Relaxed structures from a DFT study of the 180° domain wall on (10-10) in wurtzite Al0.667Sc0.167Ga0.167N

They can include metastable forms and reference structures, such as a clean host or a free molecule. Learned potentials proposed many of the starting structures, and made any amorphous part.

The alloy with the wall at one place (Al72Ga18N108Sc18), relaxed in r2SCAN+rVV10:
216
Lattice="10.094 0 0 0 9.568 0 -0.0527 1.5689 24.9098" pbc="T T T"
N 7.813 2.339 0.94
Al 9.744 2.367 0.935
N 7.912 5.375 0.923
N 2.616 8.599 0.909
Sc 9.973 8.653 0.885
N 7.843 8.757 0.858
Al 4.672 2.307 0.999
N 2.76 2.375 0.956
Al 4.624 5.51 1.025
Al 9.815 5.451 0.995
Al 4.602 8.668 0.986
N 2.725 5.491 1.111
Ga 2.177 0.735 1.793
N 5.209 0.695 1.821
Ga 7.181 0.722 1.809
N 0.262 0.853 1.767
N 5.31 3.908 1.838
Al 7.218 3.882 1.824
N 0.252 3.889 1.866
Al 2.144 3.907 1.874
N 5.158 7.101 1.888
Sc 7.262 7.087 1.858
N 0.254 6.939 2.01
Al 2.164 7.036 1.964
N 2.721 0.535 3.627
N 2.823 4.021 3.608
Ga 4.689 0.641 3.694
N 7.673 0.665 3.728
Sc 9.76 0.69 3.708
N 7.799 3.936 3.662
Al 9.727 3.93 3.688
Al 4.7 3.957 3.657
Al 4.663 7.048 3.723
Al 9.752 7.005 3.805
N 2.762 7.056 3.765
N 7.862 7.062 3.857
Sc 2.329 2.306 4.608
Ga 7.139 2.325 4.61
N 0.264 2.422 4.581
N 5.115 2.354 4.613
Al 2.167 5.459 4.607
N 5.32 5.485 4.61
Al 2.156 8.619 4.61
N 5.319 8.594 4.578
N 0.244 5.442 4.683
Al 7.226 5.477 4.654
N 0.273 8.53 4.721
Al 7.206 8.638 4.659
N 2.84 5.337 6.369
Al 4.726 5.438 6.429
Ga 4.702 8.657 6.41
N 2.771 8.789 6.363
Al 4.67 2.319 6.481
Sc 9.81 2.325 6.535
N 7.738 2.355 6.466
N 7.789 5.456 6.48
Al 9.712 5.49 6.495
N 7.802 8.623 6.464
Al 9.71 8.59 6.498
N 2.745 2.262 6.634
N 5.302 0.725 7.229
Sc 2.211 7.073 7.336
N 0.247 0.521 7.431
Al 2.142 0.65 7.399
Ga 7.23 0.693 7.353
Al 2.207 3.887 7.398
N 5.296 3.887 7.371
Al 7.186 3.902 7.392
N 0.121 7.044 7.435
N 5.274 7.025 7.387
Al 7.213 7.05 7.383
N 0.312 4.059 7.491
N 2.867 3.822 9.148
N 2.66 0.599 9.202
Al 9.739 0.628 9.214
Sc 4.729 0.671 9.199
N 7.81 0.72 9.241
Al 4.744 3.896 9.201
N 7.789 3.895 9.206
Al 9.696 3.939 9.224
N 7.784 7.034 9.206
Al 4.731 7.061 9.233
Al 9.682 7.06 9.255
N 2.848 7.199 9.264
N 0.192 2.291 9.96
Ga 2.154 2.259 10.034
Al 7.225 2.32 10.126
N 5.347 2.387 10.138
Sc 2.195 5.486 10.145
N 5.284 5.48 10.109
Al 7.207 5.47 10.132
N 0.101 5.486 10.206
N 5.304 8.549 10.217
N 0.207 8.633 10.191
Ga 7.234 8.644 10.17
Al 2.134 8.665 10.18
N 2.796 2.213 11.87
Al 4.725 2.28 11.905
Al 4.741 5.514 11.941
N 7.707 2.286 11.965
Sc 9.772 2.272 11.974
N 7.773 5.453 11.962
Al 9.679 5.513 12.032
N 2.864 5.584 12.048
N 2.771 8.627 11.985
Al 4.683 8.65 11.986
Al 9.746 8.623 12.024
N 7.851 8.704 12.022
N 5.274 3.881 12.741
Al 7.192 3.877 12.859
N 0.235 7.064 12.931
Al 2.152 7.078 12.899
N 5.27 7.093 12.866
Ga 7.208 7.079 12.898
Ga 2.179 10.24 12.883
N 5.282 10.263 12.858
Al 7.194 10.273 12.877
Sc 2.229 3.89 12.961
N 0.151 3.998 12.995
N 0.239 10.129 12.984
Al 4.678 7.074 14.649
Sc 4.804 3.831 14.748
N 7.735 3.864 14.729
N 2.795 6.988 14.66
Al 4.702 10.299 14.687
N 7.828 10.3 14.681
N 2.827 10.452 14.699
Al 9.675 3.901 14.797
N 7.858 7.057 14.753
Al 9.757 7.095 14.777
Al 9.73 10.224 14.778
N 2.76 3.845 14.939
N 5.357 5.609 15.498
N 5.117 8.679 15.539
N 0.178 2.275 15.622
Al 7.232 5.488 15.604
Ga 7.185 8.694 15.555
N 5.366 2.118 15.722
Al 7.253 2.249 15.661
Al 2.122 2.297 15.689
N 0.17 5.496 15.666
Ga 2.173 5.483 15.664
N 0.202 8.67 15.696
Sc 2.351 8.705 15.681
Al 0.265 2.269 17.532
N 7.282 5.378 17.478
Al 0.333 5.47 17.541
Sc 5.166 5.456 17.515
Ga 5.268 8.761 17.517
N 7.236 8.777 17.473
Al 5.391 2.215 17.599
N 2.186 2.257 17.581
N 7.314 2.308 17.567
N 2.309 5.465 17.645
Al 0.333 8.685 17.591
N 2.224 8.703 17.741
N 9.761 3.881 18.278
Al 7.872 3.876 18.392
Sc 7.854 7.08 18.437
N 9.936 7.06 18.424
N 4.66 7.199 18.406
N 4.718 3.693 18.509
Al 2.833 3.798 18.468
Al 2.778 7.106 18.52
Al 2.809 10.301 18.517
N 4.71 10.307 18.526
Ga 7.889 10.287 18.467
N 9.837 10.265 18.471
N 2.292 3.839 20.279
Al 5.349 3.807 20.296
Sc 0.227 3.887 20.268
N 7.313 3.924 20.257
Ga 0.343 7.099 20.326
N 7.222 10.221 20.322
Al 0.315 10.259 20.301
N 2.216 10.315 20.314
Al 5.32 10.303 20.343
N 2.341 7.074 20.381
Sc 5.228 7.123 20.359
N 7.301 7.09 20.44
Al 2.844 2.293 21.236
Ga 7.846 2.274 21.223
N 4.694 5.323 21.163
Al 2.821 5.396 21.198
Al 7.871 5.496 21.241
Al 7.875 8.684 21.236
N 9.779 8.705 21.18
Al 2.802 8.76 21.22
N 9.79 2.186 21.25
N 4.767 2.285 21.272
N 9.762 5.574 21.306
N 4.672 8.846 21.314
Al 0.308 2.291 23.033
N 2.209 5.316 22.984
Al 0.285 8.722 22.97
N 2.146 8.839 22.953
N 2.206 2.294 23.055
Al 5.327 2.265 23.108
N 7.226 2.304 23.09
Al 0.303 5.443 23.067
N 7.372 5.426 23.056
Sc 5.291 5.459 23.129
Ga 5.333 8.73 23.143
N 7.312 8.708 23.063
N 9.768 10.272 23.763
Al 7.88 3.856 23.949
N 9.802 3.871 23.932
Ga 7.933 7.062 23.914
Al 2.783 10.29 23.907
Al 7.881 10.305 23.902
N 4.706 3.746 24.047
Al 2.796 3.828 23.957
Sc 2.562 7.109 23.974
N 10.028 7.105 23.98
N 4.699 10.317 24.023
N 4.693 7.175 24.07
